Relaxed structures from a DFT study of an adlayer of NH2 on Si-terminated TaSi2(10-12)

They can include metastable forms and reference structures, such as a clean host or a free molecule. Learned potentials proposed many of the starting structures, and made any amorphous part.

A slab (H2NSi60Ta27), relaxed in rev-vdW-DF2 with the first 45 atoms held:
90
Lattice="14.3049 0 0 -4.6427 10.6756 0 0 0 25" pbc="T T F"
Si 10.787 1.638 6
Si 6.519 2.264 6.038
Si -0.298 5.197 6
Si 9.74 5.822 6.038
Si 2.923 8.755 6
Si -1.344 9.381 6.038
Si 13.721 0.529 6.488
Si 2.636 4.087 6.488
Si 5.857 7.646 6.488
Ta 8.317 0.564 6.88
Si 4.068 1.101 6.86
Ta 11.538 4.123 6.88
Si 7.289 4.66 6.86
Ta 0.454 7.681 6.88
Si 10.509 8.218 6.86
Ta 0.257 3.004 7.31
Ta 3.478 6.563 7.31
Ta 6.698 10.121 7.31
Ta 1.67 0.107 7.74
Ta 4.891 3.665 7.74
Ta 8.112 7.224 7.74
Si 9.069 3.049 7.759
Si -2.015 6.607 7.759
Si 1.205 10.166 7.759
Si 12.182 1.921 8.132
Si 1.098 5.48 8.132
Si 4.319 9.038 8.132
Si 6.761 2.045 8.581
Si 2.493 2.671 8.62
Si 9.981 5.604 8.581
Si 5.714 6.229 8.62
Si -1.103 9.162 8.581
Si 8.935 9.788 8.62
Si 9.695 0.936 9.069
Si -1.389 4.494 9.069
Si 1.831 8.053 9.069
Si 0.042 1.508 9.442
Si 3.263 5.067 9.442
Si 6.483 8.625 9.442
Ta 4.291 0.971 9.461
Ta 7.512 4.53 9.461
Ta 10.733 8.088 9.461
Ta 10.536 3.411 9.891
Ta -0.548 6.97 9.891
Ta 2.672 10.528 9.891
Ta 11.948 0.515 10.305
Si 5.04 3.438 10.307
Ta 0.861 4.071 10.3
Si 8.264 7.004 10.306
Ta 4.083 7.629 10.304
Si -2.816 10.559 10.307
Si 8.181 2.314 10.698
Si 11.39 5.889 10.7
Si 0.313 9.443 10.698
Si 12.774 3.076 11.162
Si 5.934 6.027 11.238
Si 1.693 6.633 11.17
Si 4.915 10.193 11.182
Si 2.702 2.459 11.257
Si 9.143 9.584 11.259
Si 5.64 1.361 11.717
Si 8.878 4.921 11.717
Si -2.217 8.481 11.705
Ta 0.291 1.407 12.018
Ta 3.514 4.964 12.022
Ta 6.733 8.527 12.02
Si 10.393 1.934 12.205
Si -0.701 5.48 12.189
Si 2.532 9.024 12.207
Ta 3.316 0.231 12.385
Ta 6.515 3.808 12.387
Ta 9.753 7.359 12.377
Ta 7.899 0.869 12.823
Ta 0.04 8.013 12.832
Si 12.208 0.261 12.95
Si 1.124 3.824 12.936
Ta 11.146 4.469 12.877
Si 4.362 7.35 12.953
Si 4.147 2.667 13.241
Si 7.335 6.255 13.245
Si -3.707 9.781 13.235
Si 12.83 2.658 13.554
Si 8.724 3.203 13.571
Si 1.675 6.193 13.575
Si -2.234 6.904 13.62
Si 4.85 9.697 13.58
Si 0.991 10.414 13.614
N 9.836 4.069 14.724
H 9.445 4.909 15.161
H 10.277 3.49 15.442

A slab (H2NSi60Ta27), relaxed in rev-vdW-DF2 with the first 45 atoms held:
90
Lattice="14.3049 0 0 -4.6427 10.6756 0 0 0 25" pbc="T T F"
Si 10.787 1.638 6
Si 6.519 2.264 6.038
Si -0.298 5.197 6
Si 9.74 5.822 6.038
Si 2.923 8.755 6
Si -1.344 9.381 6.038
Si 13.721 0.529 6.488
Si 2.636 4.087 6.488
Si 5.857 7.646 6.488
Ta 8.317 0.564 6.88
Si 4.068 1.101 6.86
Ta 11.538 4.123 6.88
Si 7.289 4.66 6.86
Ta 0.454 7.681 6.88
Si 10.509 8.218 6.86
Ta 0.257 3.004 7.31
Ta 3.478 6.563 7.31
Ta 6.698 10.121 7.31
Ta 1.67 0.107 7.74
Ta 4.891 3.665 7.74
Ta 8.112 7.224 7.74
Si 9.069 3.049 7.759
Si -2.015 6.607 7.759
Si 1.205 10.166 7.759
Si 12.182 1.921 8.132
Si 1.098 5.48 8.132
Si 4.319 9.038 8.132
Si 6.761 2.045 8.581
Si 2.493 2.671 8.62
Si 9.981 5.604 8.581
Si 5.714 6.229 8.62
Si -1.103 9.162 8.581
Si 8.935 9.788 8.62
Si 9.695 0.936 9.069
Si -1.389 4.494 9.069
Si 1.831 8.053 9.069
Si 0.042 1.508 9.442
Si 3.263 5.067 9.442
Si 6.483 8.625 9.442
Ta 4.291 0.971 9.461
Ta 7.512 4.53 9.461
Ta 10.733 8.088 9.461
Ta 10.536 3.411 9.891
Ta -0.548 6.97 9.891
Ta 2.672 10.528 9.891
Ta 11.954 0.515 10.3
Si 5.045 3.444 10.309
Ta 0.865 4.073 10.297
Si 8.272 7.005 10.327
Ta 4.086 7.633 10.302
Si -2.804 10.562 10.318
Si 8.178 2.329 10.693
Si 11.402 5.888 10.693
Si 0.317 9.441 10.696
Si 12.768 3.092 11.17
Si 5.927 6.017 11.237
Si 1.699 6.644 11.17
Si 4.909 10.211 11.177
Si 2.705 2.456 11.254
Si 9.132 9.56 11.269
Si 5.649 1.369 11.714
Si 8.865 4.934 11.715
Si -2.235 8.466 11.762
Ta 0.268 1.435 12.01
Ta 3.51 4.965 12.022
Ta 6.71 8.531 12.018
Si 10.389 1.929 12.213
Si -0.657 5.47 12.172
Si 2.545 9.044 12.202
Ta 3.341 0.228 12.401
Ta 6.542 3.796 12.38
Ta 9.765 7.338 12.448
Ta 7.91 0.922 12.837
Ta 11.131 4.47 12.835
Ta 0.054 8.032 12.841
Si 12.172 0.277 12.93
Si 1.136 3.822 12.943
Si 4.356 7.372 12.947
Si 4.141 2.667 13.246
Si -3.657 9.933 13.193
Si 7.315 6.234 13.252
Si 12.766 2.65 13.577
Si 8.863 3.323 13.619
Si 1.681 6.197 13.571
Si -2.134 6.766 13.598
Si 4.85 9.733 13.577
Si 1.014 10.432 13.611
N 9.864 8.726 14.321
H 8.934 9.003 14.655
H 10.426 8.401 15.114

A slab (H2NSi60Ta27), relaxed in rev-vdW-DF2 with the first 45 atoms held:
90
Lattice="14.3049 0 0 -4.6427 10.6756 0 0 0 25" pbc="T T F"
Si 10.787 1.638 6
Si 6.519 2.264 6.038
Si -0.298 5.197 6
Si 9.74 5.822 6.038
Si 2.923 8.755 6
Si -1.344 9.381 6.038
Si 13.721 0.529 6.488
Si 2.636 4.087 6.488
Si 5.857 7.646 6.488
Ta 8.317 0.564 6.88
Si 4.068 1.101 6.86
Ta 11.538 4.123 6.88
Si 7.289 4.66 6.86
Ta 0.454 7.681 6.88
Si 10.509 8.218 6.86
Ta 0.257 3.004 7.31
Ta 3.478 6.563 7.31
Ta 6.698 10.121 7.31
Ta 1.67 0.107 7.74
Ta 4.891 3.665 7.74
Ta 8.112 7.224 7.74
Si 9.069 3.049 7.759
Si -2.015 6.607 7.759
Si 1.205 10.166 7.759
Si 12.182 1.921 8.132
Si 1.098 5.48 8.132
Si 4.319 9.038 8.132
Si 6.761 2.045 8.581
Si 2.493 2.671 8.62
Si 9.981 5.604 8.581
Si 5.714 6.229 8.62
Si -1.103 9.162 8.581
Si 8.935 9.788 8.62
Si 9.695 0.936 9.069
Si -1.389 4.494 9.069
Si 1.831 8.053 9.069
Si 0.042 1.508 9.442
Si 3.263 5.067 9.442
Si 6.483 8.625 9.442
Ta 4.291 0.971 9.461
Ta 7.512 4.53 9.461
Ta 10.733 8.088 9.461
Ta 10.536 3.411 9.891
Ta -0.548 6.97 9.891
Ta 2.672 10.528 9.891
Si 5.039 3.437 10.312
Ta 0.864 4.073 10.305
Si 8.258 6.995 10.311
Ta 4.083 7.633 10.299
Si -2.814 10.557 10.311
Ta 11.957 0.521 10.355
Si 8.162 2.329 10.697
Si 11.393 5.888 10.696
Si 0.313 9.445 10.697
Si 12.796 3.147 11.197
Si 5.915 6.011 11.248
Si 1.694 6.641 11.167
Si 9.194 9.544 11.167
Si 4.927 10.217 11.199
Si 2.708 2.457 11.253
Si 5.642 1.361 11.718
Si 8.857 4.921 11.721
Si -2.206 8.474 11.698
Ta 0.292 1.4 12.018
Ta 3.5 4.964 12.022
Ta 6.719 8.509 12.028
Si 10.355 1.928 12.177
Si -0.679 5.49 12.199
Si 2.538 9.045 12.199
Ta 3.314 0.229 12.39
Ta 6.529 3.791 12.384
Ta 9.76 7.341 12.382
Ta 7.902 0.912 12.848
Ta 0.052 8.037 12.842
Si 1.142 3.812 12.945
Ta 11.122 4.493 12.86
Si 4.339 7.359 12.938
Si 7.845 10.631 13.047
Si 4.14 2.663 13.246
Si 7.351 6.217 13.239
Si -3.748 9.777 13.247
Si 12.491 2.248 13.404
Si 8.823 3.317 13.611
Si 1.69 6.212 13.566
Si -2.221 6.899 13.606
Si 4.816 9.695 13.583
Si 0.989 10.431 13.618
N 12.196 3.488 14.686
H -1.291 3.976 15.061
H 11.559 3.235 15.446

A slab (H2NSi60Ta27), relaxed in rev-vdW-DF2 with the first 45 atoms held:
90
Lattice="14.3049 0 0 -4.6427 10.6756 0 0 0 25" pbc="T T F"
Si 10.787 1.638 6
Si 6.519 2.264 6.038
Si -0.298 5.197 6
Si 9.74 5.822 6.038
Si 2.923 8.755 6
Si -1.344 9.381 6.038
Si 13.721 0.529 6.488
Si 2.636 4.087 6.488
Si 5.857 7.646 6.488
Ta 8.317 0.564 6.88
Si 4.068 1.101 6.86
Ta 11.538 4.123 6.88
Si 7.289 4.66 6.86
Ta 0.454 7.681 6.88
Si 10.509 8.218 6.86
Ta 0.257 3.004 7.31
Ta 3.478 6.563 7.31
Ta 6.698 10.121 7.31
Ta 1.67 0.107 7.74
Ta 4.891 3.665 7.74
Ta 8.112 7.224 7.74
Si 9.069 3.049 7.759
Si -2.015 6.607 7.759
Si 1.205 10.166 7.759
Si 12.182 1.921 8.132
Si 1.098 5.48 8.132
Si 4.319 9.038 8.132
Si 6.761 2.045 8.581
Si 2.493 2.671 8.62
Si 9.981 5.604 8.581
Si 5.714 6.229 8.62
Si -1.103 9.162 8.581
Si 8.935 9.788 8.62
Si 9.695 0.936 9.069
Si -1.389 4.494 9.069
Si 1.831 8.053 9.069
Si 0.042 1.508 9.442
Si 3.263 5.067 9.442
Si 6.483 8.625 9.442
Ta 4.291 0.971 9.461
Ta 7.512 4.53 9.461
Ta 10.733 8.088 9.461
Ta 10.536 3.411 9.891
Ta -0.548 6.97 9.891
Ta 2.672 10.528 9.891
Ta 11.935 0.517 10.293
Si 5.044 3.433 10.312
Ta 0.866 4.063 10.297
Si 8.267 6.996 10.315
Ta 4.085 7.627 10.299
Si -2.809 10.564 10.334
Si 8.173 2.326 10.696
Si 11.399 5.883 10.696
Si 0.309 9.446 10.707
Si 12.768 3.083 11.17
Si 1.693 6.63 11.166
Si 9.105 9.555 11.182
Si 4.912 10.194 11.167
Si 2.699 2.436 11.273
Si 5.924 6.014 11.265
Si 5.635 1.337 11.73
Si 8.87 4.915 11.716
Si -2.212 8.477 11.715
Ta 0.26 1.394 12.002
Ta 3.511 4.957 12.022
Ta 6.731 8.525 12.021
Si 10.401 1.919 12.206
Si -0.686 5.474 12.202
Si 2.542 9.034 12.201
Ta 6.543 3.781 12.387
Ta 9.766 7.356 12.399
Ta 3.317 0.218 12.481
Ta 7.914 0.907 12.835
Ta 11.132 4.471 12.834
Ta 0.063 8.004 12.83
Si 12.203 0.251 12.938
Si 1.125 3.772 12.944
Si 4.338 7.384 12.938
Si 4.183 2.684 13.248
Si 7.398 6.222 13.239
Si -3.724 9.823 13.257
Si 12.735 2.62 13.569
Si 8.868 3.307 13.617
Si 1.673 6.16 13.562
Si -2.21 6.85 13.625
Si 4.917 9.768 13.568
Si 1.047 10.395 13.64
N -2.422 10.306 14.461
H 1.983 0.439 15.04
H -1.946 9.594 15.027

A slab (H6N3Si60Ta27), relaxed in rev-vdW-DF2 with the first 45 atoms held:
96
Lattice="14.3049 0 0 -4.6427 10.6756 0 0 0 25" pbc="T T F"
Si 10.787 1.638 6
Si 6.519 2.264 6.038
Si -0.298 5.197 6
Si 9.74 5.822 6.038
Si 2.923 8.755 6
Si -1.344 9.381 6.038
Si 13.721 0.529 6.488
Si 2.636 4.087 6.488
Si 5.857 7.646 6.488
Ta 8.317 0.564 6.88
Si 4.068 1.101 6.86
Ta 11.538 4.123 6.88
Si 7.289 4.66 6.86
Ta 0.454 7.681 6.88
Si 10.509 8.218 6.86
Ta 0.257 3.004 7.31
Ta 3.478 6.563 7.31
Ta 6.698 10.121 7.31
Ta 1.67 0.107 7.74
Ta 4.891 3.665 7.74
Ta 8.112 7.224 7.74
Si 9.069 3.049 7.759
Si -2.015 6.607 7.759
Si 1.205 10.166 7.759
Si 12.182 1.921 8.132
Si 1.098 5.48 8.132
Si 4.319 9.038 8.132
Si 6.761 2.045 8.581
Si 2.493 2.671 8.62
Si 9.981 5.604 8.581
Si 5.714 6.229 8.62
Si -1.103 9.162 8.581
Si 8.935 9.788 8.62
Si 9.695 0.936 9.069
Si -1.389 4.494 9.069
Si 1.831 8.053 9.069
Si 0.042 1.508 9.442
Si 3.263 5.067 9.442
Si 6.483 8.625 9.442
Ta 4.291 0.971 9.461
Ta 7.512 4.53 9.461
Ta 10.733 8.088 9.461
Ta 10.536 3.411 9.891
Ta -0.548 6.97 9.891
Ta 2.672 10.528 9.891
Ta 11.945 0.512 10.304
Si 5.041 3.442 10.296
Ta 0.861 4.07 10.304
Si 8.262 7.001 10.296
Ta 4.082 7.629 10.304
Si -2.822 10.559 10.296
Si 8.173 2.317 10.704
Si 11.394 5.875 10.704
Si 0.31 9.434 10.704
Si 2.713 2.479 11.241
Si 12.772 3.062 11.164
Si 5.934 6.038 11.241
Si 1.688 6.62 11.163
Si 9.154 9.596 11.241
Si 4.909 10.179 11.163
Si 5.646 1.37 11.717
Si 8.867 4.929 11.717
Si -2.217 8.487 11.717
Ta 0.302 1.41 12.017
Ta 3.523 4.969 12.017
Ta 6.744 8.527 12.017
Si 10.36 1.911 12.187
Si -0.724 5.47 12.187
Si 2.497 9.028 12.187
Ta 3.281 0.262 12.374
Ta 6.502 3.82 12.374
Ta 9.723 7.379 12.374
Ta 7.903 0.862 12.852
Ta 11.124 4.42 12.852
Ta 0.04 7.978 12.853
Si 12.218 0.244 12.95
Si 1.134 3.803 12.95
Si 4.354 7.361 12.95
Si 4.115 2.695 13.253
Si 7.336 6.254 13.253
Si -3.748 9.812 13.253
Si 12.799 2.602 13.556
Si 8.726 3.213 13.561
Si 1.715 6.161 13.556
Si -2.358 6.771 13.561
Si 4.935 9.72 13.556
Si 0.862 10.33 13.561
N 6.594 0.521 14.735
N 9.815 4.078 14.735
N -1.269 7.639 14.734
H 6.212 1.374 15.155
H 9.434 4.931 15.155
H -1.651 8.492 15.152
H 10.253 3.503 15.457
H -0.831 7.065 15.458
H 2.389 10.621 15.457

A slab (H6N3Si60Ta27), relaxed in rev-vdW-DF2 with the first 45 atoms held:
96
Lattice="14.3049 0 0 -4.6427 10.6756 0 0 0 25" pbc="T T F"
Si 10.787 1.638 6
Si 6.519 2.264 6.038
Si -0.298 5.197 6
Si 9.74 5.822 6.038
Si 2.923 8.755 6
Si -1.344 9.381 6.038
Si 13.721 0.529 6.488
Si 2.636 4.087 6.488
Si 5.857 7.646 6.488
Ta 8.317 0.564 6.88
Si 4.068 1.101 6.86
Ta 11.538 4.123 6.88
Si 7.289 4.66 6.86
Ta 0.454 7.681 6.88
Si 10.509 8.218 6.86
Ta 0.257 3.004 7.31
Ta 3.478 6.563 7.31
Ta 6.698 10.121 7.31
Ta 1.67 0.107 7.74
Ta 4.891 3.665 7.74
Ta 8.112 7.224 7.74
Si 9.069 3.049 7.759
Si -2.015 6.607 7.759
Si 1.205 10.166 7.759
Si 12.182 1.921 8.132
Si 1.098 5.48 8.132
Si 4.319 9.038 8.132
Si 6.761 2.045 8.581
Si 2.493 2.671 8.62
Si 9.981 5.604 8.581
Si 5.714 6.229 8.62
Si -1.103 9.162 8.581
Si 8.935 9.788 8.62
Si 9.695 0.936 9.069
Si -1.389 4.494 9.069
Si 1.831 8.053 9.069
Si 0.042 1.508 9.442
Si 3.263 5.067 9.442
Si 6.483 8.625 9.442
Ta 4.291 0.971 9.461
Ta 7.512 4.53 9.461
Ta 10.733 8.088 9.461
Ta 10.536 3.411 9.891
Ta -0.548 6.97 9.891
Ta 2.672 10.528 9.891
Ta 11.945 0.513 10.296
Si 5.052 3.448 10.315
Ta 0.863 4.074 10.307
Si 8.277 7 10.308
Ta 4.087 7.632 10.3
Si -2.824 10.562 10.297
Si 8.169 2.334 10.696
Si 11.402 5.871 10.696
Si 0.309 9.437 10.701
Si 2.718 2.477 11.223
Si 12.782 3.071 11.169
Si 1.685 6.638 11.169
Si 9.155 9.586 11.24
Si 4.9 10.198 11.156
Si 5.908 6.011 11.263
Si 5.649 1.381 11.716
Si -2.214 8.491 11.722
Si 8.842 4.91 11.759
Ta 0.297 1.407 12.02
Ta 3.5 4.971 12.012
Ta 6.715 8.548 12.006
Si 10.388 1.895 12.152
Si -0.696 5.478 12.194
Si 2.493 9.044 12.195
Ta 3.282 0.268 12.373
Ta 6.531 3.796 12.425
Ta 9.749 7.365 12.393
Ta 11.114 4.423 12.822
Si 12.223 0.246 12.941
Ta 7.911 0.899 12.861
Si 4.299 7.395 12.932
Ta 0.045 7.993 12.856
Si 1.15 3.785 12.961
Si 7.412 6.363 13.181
Si 4.057 2.704 13.268
Si -3.756 9.807 13.259
Si -2.33 6.76 13.548
Si 12.73 2.587 13.568
Si 8.928 3.226 13.604
Si 1.675 6.135 13.559
Si 4.963 9.772 13.556
Si 0.859 10.344 13.566
N 6.619 5.172 14.323
H 5.686 5.455 14.648
N 6.601 0.543 14.727
N -1.256 7.611 14.739
H 6.216 1.392 15.149
H 7.186 4.86 15.116
H -1.656 8.447 15.174
H 2.406 10.648 15.447
H -0.816 7.028 15.454

A slab (H6N3Si60Ta27), relaxed in rev-vdW-DF2 with the first 45 atoms held:
96
Lattice="14.3049 0 0 -4.6427 10.6756 0 0 0 25" pbc="T T F"
Si 10.787 1.638 6
Si 6.519 2.264 6.038
Si -0.298 5.197 6
Si 9.74 5.822 6.038
Si 2.923 8.755 6
Si -1.344 9.381 6.038
Si 13.721 0.529 6.488
Si 2.636 4.087 6.488
Si 5.857 7.646 6.488
Ta 8.317 0.564 6.88
Si 4.068 1.101 6.86
Ta 11.538 4.123 6.88
Si 7.289 4.66 6.86
Ta 0.454 7.681 6.88
Si 10.509 8.218 6.86
Ta 0.257 3.004 7.31
Ta 3.478 6.563 7.31
Ta 6.698 10.121 7.31
Ta 1.67 0.107 7.74
Ta 4.891 3.665 7.74
Ta 8.112 7.224 7.74
Si 9.069 3.049 7.759
Si -2.015 6.607 7.759
Si 1.205 10.166 7.759
Si 12.182 1.921 8.132
Si 1.098 5.48 8.132
Si 4.319 9.038 8.132
Si 6.761 2.045 8.581
Si 2.493 2.671 8.62
Si 9.981 5.604 8.581
Si 5.714 6.229 8.62
Si -1.103 9.162 8.581
Si 8.935 9.788 8.62
Si 9.695 0.936 9.069
Si -1.389 4.494 9.069
Si 1.831 8.053 9.069
Si 0.042 1.508 9.442
Si 3.263 5.067 9.442
Si 6.483 8.625 9.442
Ta 4.291 0.971 9.461
Ta 7.512 4.53 9.461
Ta 10.733 8.088 9.461
Ta 10.536 3.411 9.891
Ta -0.548 6.97 9.891
Ta 2.672 10.528 9.891
Ta 11.955 0.516 10.296
Si 5.064 3.448 10.334
Ta 0.871 4.074 10.296
Si 8.285 7.006 10.334
Ta 4.091 7.633 10.296
Si -2.799 10.565 10.334
Si 8.178 2.331 10.688
Si 11.399 5.89 10.688
Si 0.315 9.448 10.688
Si 12.768 3.109 11.17
Si 1.683 6.668 11.17
Si 4.904 10.226 11.17
Si 2.697 2.441 11.258
Si 5.918 5.999 11.258
Si 9.139 9.558 11.258
Si 5.631 1.365 11.754
Si 8.852 4.923 11.754
Si -2.232 8.482 11.754
Ta 0.249 1.435 11.999
Ta 3.47 4.993 11.999
Ta 6.69 8.552 11.999
Si 10.412 1.918 12.169
Si -0.672 5.476 12.169
Si 2.548 9.035 12.169
Ta 3.336 0.223 12.466
Ta 6.557 3.781 12.466
Ta 9.777 7.34 12.466
Ta 7.91 0.918 12.834
Ta 11.131 4.477 12.834
Ta 0.047 8.035 12.834
Si 12.176 0.267 12.933
Si 1.092 3.825 12.933
Si 4.313 7.384 12.933
Si 4.181 2.821 13.204
Si 7.402 6.379 13.204
Si -3.682 9.938 13.204
Si 12.723 2.613 13.573
Si 8.953 3.229 13.597
Si 1.639 6.171 13.573
Si -2.131 6.788 13.597
Si 4.86 9.73 13.573
Si 1.09 10.346 13.597
N 3.401 1.621 14.341
N 6.622 5.179 14.341
N 9.842 8.737 14.342
H 2.463 1.889 14.663
H 5.684 5.448 14.664
H 8.904 9.006 14.664
H 3.964 1.296 15.134
H 7.184 4.855 15.133
H 10.404 8.413 15.134

A slab (H6N3Si60Ta27), relaxed in rev-vdW-DF2 with the first 45 atoms held:
96
Lattice="14.3049 0 0 -4.6427 10.6756 0 0 0 25" pbc="T T F"
Si 10.787 1.638 6
Si 6.519 2.264 6.038
Si -0.298 5.197 6
Si 9.74 5.822 6.038
Si 2.923 8.755 6
Si -1.344 9.381 6.038
Si 13.721 0.529 6.488
Si 2.636 4.087 6.488
Si 5.857 7.646 6.488
Ta 8.317 0.564 6.88
Si 4.068 1.101 6.86
Ta 11.538 4.123 6.88
Si 7.289 4.66 6.86
Ta 0.454 7.681 6.88
Si 10.509 8.218 6.86
Ta 0.257 3.004 7.31
Ta 3.478 6.563 7.31
Ta 6.698 10.121 7.31
Ta 1.67 0.107 7.74
Ta 4.891 3.665 7.74
Ta 8.112 7.224 7.74
Si 9.069 3.049 7.759
Si -2.015 6.607 7.759
Si 1.205 10.166 7.759
Si 12.182 1.921 8.132
Si 1.098 5.48 8.132
Si 4.319 9.038 8.132
Si 6.761 2.045 8.581
Si 2.493 2.671 8.62
Si 9.981 5.604 8.581
Si 5.714 6.229 8.62
Si -1.103 9.162 8.581
Si 8.935 9.788 8.62
Si 9.695 0.936 9.069
Si -1.389 4.494 9.069
Si 1.831 8.053 9.069
Si 0.042 1.508 9.442
Si 3.263 5.067 9.442
Si 6.483 8.625 9.442
Ta 4.291 0.971 9.461
Ta 7.512 4.53 9.461
Ta 10.733 8.088 9.461
Ta 10.536 3.411 9.891
Ta -0.548 6.97 9.891
Ta 2.672 10.528 9.891
Ta 11.948 0.515 10.298
Si 5.068 3.446 10.33
Ta 0.869 4.077 10.301
Si 8.272 7 10.31
Ta 4.088 7.63 10.295
Si -2.813 10.569 10.317
Si 8.176 2.328 10.692
Si 11.401 5.874 10.692
Si 0.307 9.454 10.694
Si 12.777 3.09 11.174
Si 1.676 6.656 11.163
Si 9.162 9.585 11.223
Si 4.909 10.207 11.163
Si 2.69 2.453 11.256
Si 5.912 5.994 11.264
Si -2.208 8.5 11.721
Si 5.624 1.364 11.755
Si 8.846 4.91 11.759
Ta 0.274 1.412 12.016
Ta 3.472 4.992 12
Ta 6.713 8.546 12.006
Si 10.415 1.901 12.163
Si -0.7 5.496 12.204
Si 2.524 9.027 12.16
Ta 3.309 0.242 12.429
Ta 9.751 7.37 12.391
Ta 6.554 3.775 12.466
Ta 7.902 0.898 12.827
Ta 11.12 4.438 12.826
Si 12.236 0.231 12.949
Si 1.082 3.829 12.937
Si 4.312 7.393 12.928
Ta 0.057 8.031 12.869
Si 4.172 2.813 13.199
Si 7.416 6.367 13.186
Si -3.803 9.818 13.271
Si 12.688 2.565 13.569
Si 8.945 3.205 13.596
Si 1.721 6.202 13.56
Si -2.337 6.773 13.557
Si 4.891 9.745 13.572
Si 1.073 10.366 13.603
N 3.368 1.61 14.325
N 6.653 5.176 14.342
H 2.429 1.884 14.642
H 5.724 5.452 14.683
N -1.247 7.631 14.732
H 3.927 1.292 15.121
H 7.232 4.861 15.126
H -1.649 8.463 15.175
H -0.796 7.049 15.442

A slab (H12N6Si60Ta27), relaxed in rev-vdW-DF2 with the first 45 atoms held:
105
Lattice="14.3049 0 0 -4.6427 10.6756 0 0 0 25" pbc="T T F"
Si 10.787 1.638 6
Si 6.519 2.264 6.038
Si -0.298 5.197 6
Si 9.74 5.822 6.038
Si 2.923 8.755 6
Si -1.344 9.381 6.038
Si 13.721 0.529 6.488
Si 2.636 4.087 6.488
Si 5.857 7.646 6.488
Ta 8.317 0.564 6.88
Si 4.068 1.101 6.86
Ta 11.538 4.123 6.88
Si 7.289 4.66 6.86
Ta 0.454 7.681 6.88
Si 10.509 8.218 6.86
Ta 0.257 3.004 7.31
Ta 3.478 6.563 7.31
Ta 6.698 10.121 7.31
Ta 1.67 0.107 7.74
Ta 4.891 3.665 7.74
Ta 8.112 7.224 7.74
Si 9.069 3.049 7.759
Si -2.015 6.607 7.759
Si 1.205 10.166 7.759
Si 12.182 1.921 8.132
Si 1.098 5.48 8.132
Si 4.319 9.038 8.132
Si 6.761 2.045 8.581
Si 2.493 2.671 8.62
Si 9.981 5.604 8.581
Si 5.714 6.229 8.62
Si -1.103 9.162 8.581
Si 8.935 9.788 8.62
Si 9.695 0.936 9.069
Si -1.389 4.494 9.069
Si 1.831 8.053 9.069
Si 0.042 1.508 9.442
Si 3.263 5.067 9.442
Si 6.483 8.625 9.442
Ta 4.291 0.971 9.461
Ta 7.512 4.53 9.461
Ta 10.733 8.088 9.461
Ta 10.536 3.411 9.891
Ta -0.548 6.97 9.891
Ta 2.672 10.528 9.891
Ta 11.948 0.512 10.291
Si 5.055 3.451 10.319
Ta 0.864 4.071 10.291
Si 8.276 7.009 10.319
Ta 4.084 7.629 10.291
Si -2.808 10.568 10.319
Si 8.176 2.323 10.697
Si 11.397 5.882 10.697
Si 0.313 9.44 10.697
Si 2.694 2.458 11.243
Si 12.766 3.088 11.164
Si 5.915 6.016 11.242
Si 1.682 6.646 11.164
Si 9.135 9.575 11.242
Si 4.902 10.205 11.164
Si 5.642 1.375 11.743
Si 8.863 4.933 11.743
Si -2.221 8.492 11.743
Ta 0.257 1.431 11.99
Ta 3.478 4.99 11.99
Ta 6.698 8.548 11.99
Si 10.378 1.901 12.155
Si -0.707 5.46 12.155
Si 2.514 9.018 12.155
Ta 3.296 0.255 12.444
Ta 6.517 3.813 12.444
Ta 9.738 7.372 12.445
Ta 7.911 0.863 12.837
Ta 11.132 4.421 12.836
Ta 0.048 7.98 12.837
Si 12.16 0.25 12.933
Si 1.075 3.808 12.933
Si 4.296 7.367 12.933
Si 4.163 2.828 13.2
Si 7.383 6.387 13.2
Si -3.701 9.945 13.2
Si 8.808 3.166 13.517
Si -2.276 6.724 13.517
Si 0.945 10.283 13.517
Si 12.747 2.55 13.571
Si 1.663 6.108 13.571
Si 4.883 9.667 13.571
N 3.332 1.644 14.337
N 6.552 5.202 14.337
N 9.774 8.76 14.338
H 2.375 1.927 14.588
H 5.595 5.485 14.588
H 8.817 9.043 14.589
N 6.597 0.514 14.737
N 9.817 4.073 14.737
N -1.267 7.632 14.737
H 6.261 1.411 15.098
H 9.482 4.97 15.097
H -1.602 8.528 15.099
H 3.826 1.329 15.175
H 7.046 4.887 15.174
H 10.268 8.445 15.175
H 10.263 3.534 15.482
H -0.822 7.092 15.481
H 2.4 10.65 15.482
